Relaxed structures from a DFT study of Al(NMe2)3 adsorbed on bare C54-TiSi2(001)

They can include metastable forms and reference structures, such as a clean host or a free molecule. Learned potentials proposed many of the starting structures, and made any amorphous part.

A slab (1 Al, 6 C, 18 H, 3 N, 64 Si and 32 Ti atoms), relaxed in r2SCAN+rVV10 with the first 48 atoms held:
124
Lattice="12.5473 0 0 -1.763 12.492 0 0 0 30" pbc="T T F"
Si 4.962 0.254 5
Ti 2.242 0.781 5
Si 12.07 1.307 5
Si 9.447 1.816 5
Ti 6.727 2.342 5
Si 4.008 2.869 5
Si 1.384 3.377 5
Ti 11.212 3.904 5
Si 8.493 4.43 5
Si 5.869 4.939 5
Ti 3.15 5.465 5
Si 0.43 5.992 5
Si 10.354 6.5 5
Ti 7.635 7.027 5
Si 4.915 7.553 5
Si 2.292 8.062 5
Ti -0.428 8.588 5
Si 9.4 9.115 5
Si 6.776 9.623 5
Ti 4.057 10.15 5
Si 1.337 10.676 5
Si -1.286 11.184 5
Ti 8.542 11.711 5
Si 5.822 12.238 5
Ti 0 0 7.127
Si 9.828 0.527 7.127
Si 7.204 1.035 7.127
Ti 4.485 1.562 7.127
Si 1.765 2.088 7.127
Si 11.689 2.596 7.127
Ti 8.97 3.123 7.127
Si 6.25 3.65 7.127
Si 3.627 4.158 7.127
Ti 0.907 4.684 7.127
Si 10.735 5.211 7.127
Si 8.112 5.719 7.127
Ti 5.392 6.246 7.127
Si 2.673 6.773 7.127
Si 0.049 7.281 7.127
Ti 9.877 7.808 7.127
Si 7.157 8.334 7.127
Si 4.534 8.842 7.127
Ti 1.815 9.369 7.127
Si -0.905 9.896 7.127
Si 9.019 10.404 7.127
Ti 6.299 10.931 7.127
Si 3.58 11.457 7.127
Si 0.956 11.965 7.127
Ti 10.744 1.567 9.237
Ti 7.175 4.691 9.246
Ti 3.607 7.808 9.246
Ti 0.034 10.918 9.228
Si 7.219 11.979 9.246
Ti 6.279 0.001 9.342
Si 3.576 0.499 9.26
Si 0.914 1.041 9.329
Si 8.024 2.151 9.281
Si 5.389 2.637 9.251
Ti 2.709 3.128 9.31
Si 0.003 3.579 9.309
Si 9.921 4.117 9.279
Si 4.448 5.258 9.281
Si 1.811 5.734 9.266
Si 8.968 6.757 9.268
Si 6.339 7.238 9.282
Si 0.875 8.369 9.271
Si 10.769 8.906 9.298
Ti 8.07 9.369 9.326
Si 5.382 9.863 9.255
Si 2.759 10.353 9.317
Si 9.849 11.473 9.334
Ti -0.88 6.235 9.366
Si 3.257 1.689 11.334
Si -0.245 12.145 11.32
Si 11.059 0.32 11.397
Ti 8.369 0.789 11.358
Si 5.778 1.547 11.385
Si 10.159 2.805 11.393
Ti 4.881 3.963 11.379
Si 2.227 4.635 11.397
Si -0.318 4.701 11.43
Ti 9.512 5.438 11.385
Ti 1.289 7.059 11.381
Si 11.129 7.761 11.399
Si 8.599 7.883 11.41
Ti 5.918 8.535 11.384
Si 0.561 9.648 11.361
Si 7.52 10.85 11.357
Si 5.003 10.957 11.397
Si 7.606 3.512 11.473
Si 6.791 5.877 11.465
Si 4.019 6.609 11.458
Si 3.191 8.969 11.479
Ti 2.396 11.713 11.471
Ti 0.422 2.173 11.641
Ti 10.334 10.29 11.621
H 3.958 0.133 13.456
H 2.135 10.804 13.596
Al -0.92 12.223 13.629
N 0.415 1.623 13.833
N 10.372 10.77 13.857
H 8.552 11.846 14.03
H 10.863 1.464 14.097
H 2.471 2.126 14.07
C 1.924 11.767 14.123
H -0.557 9.428 14.188
H 1.336 3.436 14.446
H 10.376 8.719 14.411
H 8.425 10.128 14.417
C 11.718 1.963 14.55
C 1.505 2.355 14.519
H 11.529 3.042 14.51
C 9.069 11.011 14.501
C 10.984 9.618 14.561
N 0.587 11.885 14.623
H 2.669 11.819 14.925
H 11.785 1.674 15.609
H 1.553 2.087 15.582
H 11.047 9.808 15.639
H 9.197 11.231 15.571
C 0.497 11.744 16.061
H 0.779 10.741 16.417
H -0.532 11.92 16.396
H 1.132 12.47 16.593

A slab (1 Al, 6 C, 18 H, 3 N, 64 Si and 32 Ti atoms), relaxed in r2SCAN+rVV10 with the first 48 atoms held:
124
Lattice="12.5473 0 0 -1.763 12.492 0 0 0 30" pbc="T T F"
Si 4.962 0.254 5
Ti 2.242 0.781 5
Si 12.07 1.307 5
Si 9.447 1.816 5
Ti 6.727 2.342 5
Si 4.008 2.869 5
Si 1.384 3.377 5
Ti 11.212 3.904 5
Si 8.493 4.43 5
Si 5.869 4.939 5
Ti 3.15 5.465 5
Si 0.43 5.992 5
Si 10.354 6.5 5
Ti 7.635 7.027 5
Si 4.915 7.553 5
Si 2.292 8.062 5
Ti -0.428 8.588 5
Si 9.4 9.115 5
Si 6.776 9.623 5
Ti 4.057 10.15 5
Si 1.337 10.676 5
Si -1.286 11.184 5
Ti 8.542 11.711 5
Si 5.822 12.238 5
Ti 0 0 7.127
Si 9.828 0.527 7.127
Si 7.204 1.035 7.127
Ti 4.485 1.562 7.127
Si 1.765 2.088 7.127
Si 11.689 2.596 7.127
Ti 8.97 3.123 7.127
Si 6.25 3.65 7.127
Si 3.627 4.158 7.127
Ti 0.907 4.684 7.127
Si 10.735 5.211 7.127
Si 8.112 5.719 7.127
Ti 5.392 6.246 7.127
Si 2.673 6.773 7.127
Si 0.049 7.281 7.127
Ti 9.877 7.808 7.127
Si 7.157 8.334 7.127
Si 4.534 8.842 7.127
Ti 1.815 9.369 7.127
Si -0.905 9.896 7.127
Si 9.019 10.404 7.127
Ti 6.299 10.931 7.127
Si 3.58 11.457 7.127
Si 0.956 11.965 7.127
Ti 6.268 0.006 9.245
Ti 2.7 3.123 9.245
Ti -0.873 6.233 9.228
Si 6.312 7.295 9.246
Ti 8.074 9.374 9.236
Si 3.541 0.574 9.281
Si 0.904 1.049 9.266
Si 8.061 2.073 9.268
Si 5.432 2.553 9.282
Si -0.032 3.685 9.271
Si 9.861 4.222 9.298
Ti 7.163 4.685 9.326
Si 4.475 5.178 9.255
Si 1.852 5.668 9.317
Si 8.941 6.79 9.335
Ti 3.609 7.808 9.343
Si 0.907 8.306 9.259
Si 10.791 8.848 9.329
Si 5.354 9.958 9.28
Si 2.719 10.444 9.251
Ti 0.039 10.935 9.311
Si 9.881 11.386 9.309
Si 7.251 11.923 9.279
Ti 10.76 1.55 9.367
Si 11.394 7.459 11.32
Si 0.589 9.494 11.332
Si 11.323 0.015 11.43
Ti 8.605 0.753 11.384
Ti 0.381 2.375 11.381
Si 10.22 3.078 11.399
Si 7.691 3.197 11.41
Ti 5.011 3.851 11.384
Si -0.347 4.964 11.362
Si 6.616 6.166 11.356
Si 4.098 6.273 11.397
Si 8.389 8.133 11.399
Ti 5.699 8.597 11.358
Si 3.109 9.354 11.387
Si 7.493 10.611 11.395
Ti 2.211 11.771 11.378
Si -0.443 12.444 11.398
Si 5.884 1.192 11.465
Si 3.111 1.924 11.458
Si 2.283 4.284 11.479
Ti 1.489 7.027 11.471
Si 4.937 11.319 11.472
Ti 9.423 5.607 11.62
Ti 10.303 9.98 11.642
H 1.271 7.938 13.455
H 1.242 6.117 13.592
Al 10.721 7.529 13.63
N 10.314 9.427 13.833
N 9.45 6.09 13.857
H 7.651 7.199 14.027
C 1.016 7.076 14.122
H 8.214 9.303 14.11
H -0.167 9.898 14.059
H 11.045 4.721 14.19
H 9.418 4.038 14.401
H 7.491 5.482 14.409
H -1.279 11.224 14.443
C 8.151 6.354 14.497
C -1.127 10.141 14.514
H 8.91 10.869 14.52
C 10.04 4.926 14.558
N -0.323 7.17 14.623
C 9.08 9.787 14.558
H 1.761 7.139 14.923
H 10.1 5.109 15.639
H 8.28 6.569 15.568
H 9.148 9.497 15.616
H -1.077 9.87 15.577
C -0.411 6.994 16.058
H -0.123 5.984 16.389
H 11.107 7.157 16.398
H 0.221 7.71 16.606

A slab (1 Al, 6 C, 18 H, 3 N, 64 Si and 32 Ti atoms), relaxed in r2SCAN+rVV10 with the first 48 atoms held:
124
Lattice="12.5473 0 0 -1.763 12.492 0 0 0 30" pbc="T T F"
Si 4.962 0.254 5
Ti 2.242 0.781 5
Si 12.07 1.307 5
Si 9.447 1.816 5
Ti 6.727 2.342 5
Si 4.008 2.869 5
Si 1.384 3.377 5
Ti 11.212 3.904 5
Si 8.493 4.43 5
Si 5.869 4.939 5
Ti 3.15 5.465 5
Si 0.43 5.992 5
Si 10.354 6.5 5
Ti 7.635 7.027 5
Si 4.915 7.553 5
Si 2.292 8.062 5
Ti -0.428 8.588 5
Si 9.4 9.115 5
Si 6.776 9.623 5
Ti 4.057 10.15 5
Si 1.337 10.676 5
Si -1.286 11.184 5
Ti 8.542 11.711 5
Si 5.822 12.238 5
Ti 0 0 7.127
Si 9.828 0.527 7.127
Si 7.204 1.035 7.127
Ti 4.485 1.562 7.127
Si 1.765 2.088 7.127
Si 11.689 2.596 7.127
Ti 8.97 3.123 7.127
Si 6.25 3.65 7.127
Si 3.627 4.158 7.127
Ti 0.907 4.684 7.127
Si 10.735 5.211 7.127
Si 8.112 5.719 7.127
Ti 5.392 6.246 7.127
Si 2.673 6.773 7.127
Si 0.049 7.281 7.127
Ti 9.877 7.808 7.127
Si 7.157 8.334 7.127
Si 4.534 8.842 7.127
Ti 1.815 9.369 7.127
Si -0.905 9.896 7.127
Si 9.019 10.404 7.127
Ti 6.299 10.931 7.127
Si 3.58 11.457 7.127
Si 0.956 11.965 7.127
Ti 10.733 1.573 9.246
Ti 7.197 4.686 9.247
Si 1.83 5.743 9.24
Ti 3.619 7.804 9.241
Ti 6.271 0 9.323
Si 3.578 0.472 9.259
Si 0.929 1.065 9.315
Si 8.007 2.146 9.291
Si 5.386 2.663 9.3
Ti 2.697 3.134 9.27
Si -0.004 3.607 9.304
Si 9.935 4.111 9.294
Si 4.454 5.219 9.349
Ti 11.661 6.246 9.309
Si 8.965 6.734 9.26
Si 6.336 7.221 9.297
Si 0.88 8.352 9.263
Si 10.793 8.852 9.263
Si 5.391 9.865 9.258
Si 2.755 10.351 9.312
Ti 0.005 10.941 9.277
Si 9.844 11.529 9.287
Si 7.202 11.999 9.258
Ti 8.097 9.368 9.357
Si 3.202 1.697 11.308
Si 2.193 4.593 11.302
Ti 8.465 0.835 11.389
Si 5.79 1.476 11.37
Si 7.612 3.473 11.446
Si -0.364 4.843 11.376
Ti 9.492 5.414 11.401
Ti 1.306 7.039 11.386
Si 11.136 7.715 11.404
Si 8.612 7.837 11.396
Ti 5.908 8.541 11.386
Si 0.512 9.564 11.366
Ti 10.264 10.191 11.352
Si 7.565 10.891 11.39
Si 5.038 10.995 11.373
Ti 2.306 11.684 11.437
Si -0.515 12.271 11.384
Si 11.208 0.381 11.463
Si 10.384 2.761 11.479
Si 6.684 5.864 11.472
Si 4.009 6.636 11.457
Si 3.174 9.006 11.456
Ti 0.594 2.39 11.656
Ti 4.784 3.905 11.652
H 1.374 11.613 13.371
H 3.138 12.137 13.419
Al 2.995 2.324 13.639
N 1.093 2.574 13.892
N 4.295 3.736 13.881
H 3.01 5.418 14.042
C 2.179 12.077 14.007
H 1.003 4.688 14.068
H 0.833 0.486 14.221
H 5.83 2.3 14.216
H 11.947 1.476 14.55
H -0.487 3.854 14.504
H 6.314 3.985 14.487
C 3.88 4.988 14.536
H 4.683 5.732 14.491
N 3.54 0.834 14.564
C 0.491 1.436 14.629
C 5.5 3.263 14.604
C 0.607 3.797 14.553
H 2.377 11.321 14.774
H 0.897 3.811 15.613
H 3.638 4.815 15.595
H 0.761 1.474 15.693
H 5.293 3.15 15.677
C 3.598 0.872 16.012
H 4.617 0.726 16.403
H 3.256 1.846 16.378
H 2.952 0.113 16.478

A slab (1 Al, 6 C, 18 H, 3 N, 64 Si and 32 Ti atoms), relaxed in rev-vdW-DF2 with the first 48 atoms held:
124
Lattice="12.6175 0 0 -1.7729 12.5619 0 0 0 30.168" pbc="T T F"
Si 4.99 0.255 5.028
Ti 2.255 0.785 5.028
Si 12.138 1.314 5.028
Si 9.5 1.826 5.028
Ti 6.765 2.355 5.028
Si 4.03 2.885 5.028
Si 1.392 3.396 5.028
Ti 11.275 3.926 5.028
Si 8.541 4.455 5.028
Si 5.902 4.967 5.028
Ti 3.168 5.496 5.028
Si 0.432 6.026 5.028
Si 10.412 6.536 5.028
Ti 7.678 7.066 5.028
Si 4.942 7.595 5.028
Si 2.305 8.107 5.028
Ti -0.43 8.636 5.028
Si 9.453 9.166 5.028
Si 6.814 9.677 5.028
Ti 4.08 10.207 5.028
Si 1.344 10.736 5.028
Si -1.293 11.247 5.028
Ti 8.59 11.777 5.028
Si 5.855 12.306 5.028
Ti 0 0 7.167
Si 9.883 0.53 7.167
Si 7.244 1.041 7.167
Ti 4.51 1.571 7.167
Si 1.775 2.1 7.167
Si 11.755 2.611 7.167
Ti 9.02 3.141 7.167
Si 6.285 3.67 7.167
Si 3.647 4.181 7.167
Ti 0.912 4.71 7.167
Si 10.795 5.24 7.167
Si 8.157 5.751 7.167
Ti 5.422 6.281 7.167
Si 2.688 6.811 7.167
Si 0.049 7.322 7.167
Ti 9.932 7.852 7.167
Si 7.197 8.381 7.167
Si 4.559 8.892 7.167
Ti 1.825 9.421 7.167
Si -0.91 9.951 7.167
Si 9.069 10.462 7.167
Ti 6.334 10.992 7.167
Si 3.6 11.521 7.167
Si 0.961 12.032 7.167
Ti 6.303 0.008 9.299
Si 3.566 0.573 9.331
Si 0.906 1.045 9.321
Si 8.107 2.095 9.322
Si 5.456 2.572 9.332
Ti 2.715 3.139 9.299
Si -0.023 3.7 9.324
Si 4.501 5.215 9.308
Ti -0.872 6.264 9.279
Si 6.342 7.329 9.297
Si 0.92 8.361 9.316
Ti 8.115 9.431 9.293
Si 5.389 10.012 9.326
Si 2.733 10.494 9.304
Ti 0.037 10.995 9.349
Si 7.283 12.001 9.328
Ti 10.82 1.558 9.406
Si 9.917 4.235 9.356
Ti 7.202 4.714 9.367
Si 1.857 5.704 9.367
Si 9.004 6.819 9.38
Ti 3.631 7.852 9.385
Si 10.837 8.903 9.377
Si 9.937 11.461 9.365
Ti 8.636 0.773 11.441
Ti 0.394 2.376 11.439
Ti 5.035 3.884 11.438
Si -0.368 4.973 11.433
Si 6.656 6.186 11.424
Si 11.441 7.507 11.37
Si 8.471 8.152 11.444
Ti 5.753 8.649 11.406
Si 3.125 9.374 11.45
Si 0.568 9.57 11.404
Ti 2.225 11.821 11.435
Si 11.364 0.038 11.499
Si 5.889 1.214 11.525
Si 3.155 1.917 11.515
Si 10.293 3.061 11.468
Si 7.74 3.258 11.475
Si 2.286 4.315 11.545
Si 4.111 6.332 11.464
Ti 1.479 7.068 11.526
Si 7.538 10.704 11.458
Si 4.964 11.369 11.535
Si -0.452 12.475 11.464
Ti 9.488 5.631 11.675
Ti 10.356 10.044 11.696
H 1.265 7.999 13.485
H 1.22 6.157 13.594
Al 10.775 7.573 13.687
N 9.503 6.12 13.918
N 10.352 9.482 13.895
C 1.01 7.12 14.15
H 7.696 7.238 14.071
H 8.238 9.348 14.139
H -0.193 9.964 14.138
H 11.108 4.748 14.254
H 9.469 4.056 14.463
H 7.53 5.511 14.465
H -1.323 11.294 14.514
C 10.094 4.953 14.623
C 8.197 6.389 14.553
C 9.102 9.836 14.606
C -1.165 10.203 14.589
H 8.929 10.926 14.57
N -0.321 7.217 14.677
H 1.776 7.16 14.944
H 8.32 6.611 15.631
H 10.149 5.135 15.713
H 9.155 9.539 15.673
H -1.124 9.934 15.662
C -0.39 7.046 16.118
H -0.097 6.028 16.451
H 11.197 7.214 16.475
H 0.258 7.767 16.658

A slab (1 Al, 6 C, 18 H, 3 N, 64 Si and 32 Ti atoms), relaxed in vdW-DF2 with the first 48 atoms held:
124
Lattice="12.8861 0 0 -1.8106 12.8293 0 0 0 30.81" pbc="T T F"
Si 5.096 0.261 5.135
Ti 2.303 0.802 5.135
Si 12.396 1.342 5.135
Si 9.702 1.865 5.135
Ti 6.909 2.405 5.135
Si 4.116 2.946 5.135
Si 1.421 3.468 5.135
Ti 11.515 4.009 5.135
Si 8.722 4.55 5.135
Si 6.028 5.072 5.135
Ti 3.235 5.613 5.135
Si 0.442 6.154 5.135
Si 10.634 6.676 5.135
Ti 7.841 7.217 5.135
Si 5.048 7.757 5.135
Si 2.354 8.28 5.135
Ti -0.44 8.82 5.135
Si 9.654 9.361 5.135
Si 6.959 9.883 5.135
Ti 4.166 10.424 5.135
Si 1.373 10.964 5.135
Si -1.321 11.486 5.135
Ti 8.773 12.027 5.135
Si 5.979 12.568 5.135
Ti 0 0 7.319
Si 10.093 0.541 7.319
Si 7.399 1.063 7.319
Ti 4.606 1.604 7.319
Si 1.813 2.144 7.319
Si 12.005 2.666 7.319
Ti 9.212 3.207 7.319
Si 6.419 3.749 7.319
Si 3.725 4.27 7.319
Ti 0.931 4.811 7.319
Si 11.025 5.352 7.319
Si 8.331 5.873 7.319
Ti 5.538 6.415 7.319
Si 2.745 6.956 7.319
Si 0.05 7.478 7.319
Ti 10.144 8.019 7.319
Si 7.35 8.559 7.319
Si 4.656 9.081 7.319
Ti 1.864 9.622 7.319
Si -0.929 10.163 7.319
Si 9.262 10.685 7.319
Ti 6.469 11.226 7.319
Si 3.677 11.766 7.319
Si 0.982 12.288 7.319
Si 3.789 0.508 9.492
Si 0.831 1.081 9.484
Si 8.369 2.142 9.488
Si 5.412 2.702 9.497
Si -0.04 3.794 9.477
Ti 7.345 4.805 9.5
Si 4.537 5.404 9.496
Si 1.893 5.812 9.492
Ti -0.903 6.405 9.487
Si 9.246 6.922 9.543
Si 6.481 7.428 9.468
Si 0.928 8.594 9.47
Ti 8.3 9.629 9.481
Si 5.51 10.232 9.497
Si 2.87 10.643 9.492
Ti 0.051 11.224 9.507
Si 7.424 12.266 9.461
Ti 6.455 0.02 9.623
Ti 11.047 1.604 9.598
Ti 2.749 3.192 9.618
Si 10.067 4.313 9.607
Ti 3.704 8.023 9.554
Si 11.046 9.074 9.582
Si 10.221 11.733 9.62
Si 2.264 0.685 11.401
Si 6.924 2.523 11.402
Ti 1.481 7.236 11.542
Ti 6.013 8.811 11.518
Ti 8.865 0.779 11.622
Ti 0.314 2.426 11.623
Ti 4.93 4.084 11.621
Si -0.588 4.896 11.615
Si 6.918 6.249 11.613
Si 8.67 8.196 11.568
Si 0.489 9.779 11.608
Si 7.978 11.188 11.579
Ti 2.457 11.97 11.617
Si 10.211 3.135 11.74
Si 4.444 6.639 11.727
Si 11.748 7.71 11.661
Si 2.999 9.443 11.71
Si 11.847 0.047 11.78
Si 1.878 4.679 11.79
Si 5.508 11.332 11.824
Ti 9.794 5.826 11.927
Ti 10.458 10.178 11.913
Si 6.32 0.473 12.588
Si 2.881 2.725 12.587
H 1.105 7.15 13.891
Al 11.023 7.766 14.049
N 10.445 9.664 14.147
N 9.753 6.277 14.212
H 7.888 7.324 14.342
H 8.328 9.425 14.379
H -0.399 10.293 14.415
H 11.374 4.915 14.6
H 7.785 5.607 14.742
H -1.602 11.573 14.661
H 9.755 4.218 14.812
C 8.407 6.505 14.832
C 9.15 9.963 14.847
C -1.386 10.511 14.821
H 8.925 11.034 14.8
C 10.366 5.114 14.958
C 0.937 7.344 14.962
N -0.484 7.502 15.231
H 1.536 8.232 15.231
H 1.368 6.48 15.493
H 8.505 6.74 15.901
H 9.201 9.678 15.907
H -1.361 10.322 15.9
H 10.419 5.326 16.032
C -0.739 7.596 16.673
H 11.076 7.719 16.873
H -0.22 8.451 17.138
H -0.41 6.689 17.207

A slab (1 Al, 6 C, 18 H, 3 N, 64 Si and 32 Ti atoms), relaxed in optB88-vdW with the first 48 atoms held:
124
Lattice="12.6778 0 0 -1.7814 12.6219 0 0 0 30.312" pbc="T T F"
Si 5.014 0.257 5.052
Ti 2.265 0.789 5.052
Si 12.195 1.321 5.052
Si 9.545 1.835 5.052
Ti 6.797 2.366 5.052
Si 4.05 2.899 5.052
Si 1.398 3.412 5.052
Ti 11.329 3.945 5.052
Si 8.581 4.476 5.052
Si 5.93 4.99 5.052
Ti 3.183 5.522 5.052
Si 0.434 6.054 5.052
Si 10.462 6.568 5.052
Ti 7.714 7.1 5.052
Si 4.966 7.632 5.052
Si 2.316 8.146 5.052
Ti -0.433 8.677 5.052
Si 9.498 9.21 5.052
Si 6.847 9.723 5.052
Ti 4.099 10.256 5.052
Si 1.351 10.787 5.052
Si -1.299 11.3 5.052
Ti 8.631 11.833 5.052
Si 5.883 12.365 5.052
Ti 0 0 7.201
Si 9.93 0.532 7.201
Si 7.279 1.046 7.201
Ti 4.532 1.578 7.201
Si 1.783 2.11 7.201
Si 11.811 2.623 7.201
Ti 9.063 3.156 7.201
Si 6.315 3.688 7.201
Si 3.665 4.201 7.201
Ti 0.916 4.733 7.201
Si 10.847 5.265 7.201
Si 8.196 5.779 7.201
Ti 5.448 6.311 7.201
Si 2.701 6.843 7.201
Si 0.049 7.357 7.201
Ti 9.98 7.889 7.201
Si 7.231 8.421 7.201
Si 4.581 8.934 7.201
Ti 1.834 9.466 7.201
Si -0.914 9.999 7.201
Si 9.113 10.512 7.201
Ti 6.364 11.045 7.201
Si 3.617 11.576 7.201
Si 0.966 12.089 7.201
Si 0.796 1.095 9.32
Si 8.259 2.063 9.321
Si 4.498 5.288 9.338
Si 1.85 5.743 9.342
Ti 11.783 6.311 9.324
Si 6.381 7.327 9.323
Si 0.917 8.435 9.329
Ti 8.174 9.461 9.318
Si 5.438 10.04 9.329
Si 2.781 10.493 9.334
Si 7.345 12.035 9.345
Si 3.721 0.506 9.358
Si 5.336 2.651 9.361
Si -0.064 3.748 9.352
Si 9.938 4.257 9.435
Ti 7.236 4.725 9.389
Si 9.069 6.829 9.412
Ti 3.648 7.889 9.38
Si 10.881 8.955 9.416
Ti 0.047 11.049 9.387
Si 10.019 11.524 9.444
Ti 6.351 0.023 9.465
Ti 10.867 1.576 9.454
Ti 2.707 3.137 9.463
Si 2.096 0.556 11.236
Si 6.948 2.589 11.237
Si 6.768 6.183 11.445
Ti 1.449 7.118 11.438
Si 11.508 7.599 11.423
Si 8.522 8.144 11.446
Ti 5.876 8.668 11.39
Si 0.546 9.611 11.432
Ti 8.723 0.719 11.482
Ti 0.323 2.425 11.481
Si 10.017 3.055 11.528
Ti 4.886 4.009 11.47
Si 1.984 4.601 11.542
Si -0.503 4.942 11.475
Si 4.221 6.505 11.482
Si 3.108 9.296 11.474
Si 7.763 10.834 11.456
Si 5.272 11.156 11.549
Ti 2.386 11.774 11.464
Si 11.683 0.086 11.551
Ti 9.631 5.73 11.753
Ti 10.311 10.043 11.752
Si 6.16 0.568 12.292
Si 2.899 2.574 12.284
H 1.175 7.747 13.528
Al 10.824 7.652 13.779
N 10.328 9.545 13.931
N 9.563 6.186 13.975
H 7.721 7.25 14.093
H -0.291 10.11 14.11
H 8.226 9.343 14.223
H 11.192 4.851 14.353
H 1.294 6.135 14.36
H -1.457 11.418 14.436
H 9.573 4.119 14.509
H 7.597 5.523 14.481
C 0.971 7.189 14.474
C 8.233 6.417 14.582
C -1.259 10.343 14.565
H 8.868 10.948 14.614
C 10.167 5.027 14.694
C 9.078 9.869 14.663
N -0.408 7.361 14.861
H 1.66 7.663 15.199
H -1.186 10.127 15.643
H 8.325 6.641 15.659
H 9.163 9.59 15.729
H 10.187 5.208 15.78
C -0.593 7.22 16.294
H 11.035 7.399 16.572
H -0.328 6.211 16.669
H 0.021 7.945 16.862

The free adsorbate (1 Al, 6 C, 18 H and 3 N atoms), relaxed in optB88-vdW:
28
pbc="F F F"
Al 0 0 0
C 2.014 -1.427 -1.453
N 0.605 -1.184 -1.192
C -0.253 -2.018 -2.018
H 2.267 -1.239 -2.512
H 2.643 -0.772 -0.84
H 2.298 -2.473 -1.234
H -1.31 -1.838 -1.789
H -0.053 -3.092 -1.853
H -0.102 -1.823 -3.096
C 1.973 -0.468 2.024
N 0.995 0.423 1.422
C 0.922 1.7 2.113
H 1.739 -0.664 3.086
H 2.992 -0.042 1.99
H 1.993 -1.433 1.505
H 1.901 2.213 2.115
H 0.199 2.366 1.628
H 0.618 1.578 3.169
C -2.43 1.251 0.859
N -1.6 0.76 -0.229
C -2.226 0.962 -1.525
H -1.952 1.067 1.828
H -3.416 0.752 0.871
H -2.618 2.337 0.774
H -1.574 0.609 -2.332
H -2.438 2.031 -1.709
H -3.188 0.423 -1.605

A slab (64 Si and 32 Ti atoms), relaxed in optB88-vdW with the first 48 atoms held:
96
Lattice="12.6778 0 0 -1.7814 12.6219 0 0 0 30.312" pbc="T T F"
Si 5.014 0.257 5.052
Ti 2.265 0.789 5.052
Si 12.195 1.321 5.052
Si 9.545 1.835 5.052
Ti 6.797 2.366 5.052
Si 4.05 2.899 5.052
Si 1.398 3.412 5.052
Ti 11.329 3.945 5.052
Si 8.581 4.476 5.052
Si 5.93 4.99 5.052
Ti 3.183 5.522 5.052
Si 0.434 6.054 5.052
Si 10.462 6.568 5.052
Ti 7.714 7.1 5.052
Si 4.966 7.632 5.052
Si 2.316 8.146 5.052
Ti -0.433 8.677 5.052
Si 9.498 9.21 5.052
Si 6.847 9.723 5.052
Ti 4.099 10.256 5.052
Si 1.351 10.787 5.052
Si -1.299 11.3 5.052
Ti 8.631 11.833 5.052
Si 5.883 12.365 5.052
Ti 0 0 7.201
Si 9.93 0.532 7.201
Si 7.279 1.046 7.201
Ti 4.532 1.578 7.201
Si 1.783 2.11 7.201
Si 11.811 2.623 7.201
Ti 9.063 3.156 7.201
Si 6.315 3.688 7.201
Si 3.665 4.201 7.201
Ti 0.916 4.733 7.201
Si 10.847 5.265 7.201
Si 8.196 5.779 7.201
Ti 5.448 6.311 7.201
Si 2.701 6.843 7.201
Si 0.049 7.357 7.201
Ti 9.98 7.889 7.201
Si 7.231 8.421 7.201
Si 4.581 8.934 7.201
Ti 1.834 9.466 7.201
Si -0.914 9.999 7.201
Si 9.113 10.512 7.201
Ti 6.364 11.045 7.201
Si 3.617 11.576 7.201
Si 0.966 12.089 7.201
Si 0.804 1.127 9.31
Si 8.26 2.027 9.309
Si 4.511 5.276 9.34
Si 1.846 5.748 9.338
Ti 11.763 6.322 9.325
Si 6.375 7.339 9.339
Si 0.907 8.438 9.339
Ti 8.196 9.456 9.325
Si 5.436 10.029 9.338
Si 2.77 10.502 9.339
Si 3.713 0.514 9.364
Si 5.349 2.642 9.364
Si -0.078 3.77 9.366
Si 9.959 4.213 9.399
Ti 7.256 4.725 9.408
Si 9.038 6.877 9.391
Ti 3.641 7.888 9.401
Si 10.921 8.901 9.391
Ti 0.026 11.051 9.408
Si 10.001 11.565 9.4
Si 7.358 12.008 9.366
Ti 6.357 0.009 9.456
Ti 10.871 1.578 9.459
Ti 2.706 3.146 9.457
Si 2.043 0.54 11.259
Si 7.017 2.613 11.256
Ti 1.424 7.118 11.425
Ti 5.857 8.659 11.425
Si 11.775 0.128 11.525
Ti 8.722 0.681 11.483
Ti 0.34 2.473 11.483
Si 9.959 3.028 11.524
Ti 4.92 3.987 11.469
Si 2.019 4.626 11.537
Si -0.483 5.053 11.541
Ti 9.568 5.629 11.52
Si 6.808 6.207 11.473
Si 4.226 6.459 11.48
Si 3.055 9.318 11.479
Si 0.473 9.569 11.473
Ti 10.391 10.15 11.52
Si 7.764 10.723 11.541
Si 5.261 11.151 11.536
Ti 2.361 11.79 11.468
Si 11.409 7.524 11.561
Si 8.55 8.255 11.561
Si 6.147 0.587 12.242
Si 2.914 2.568 12.242
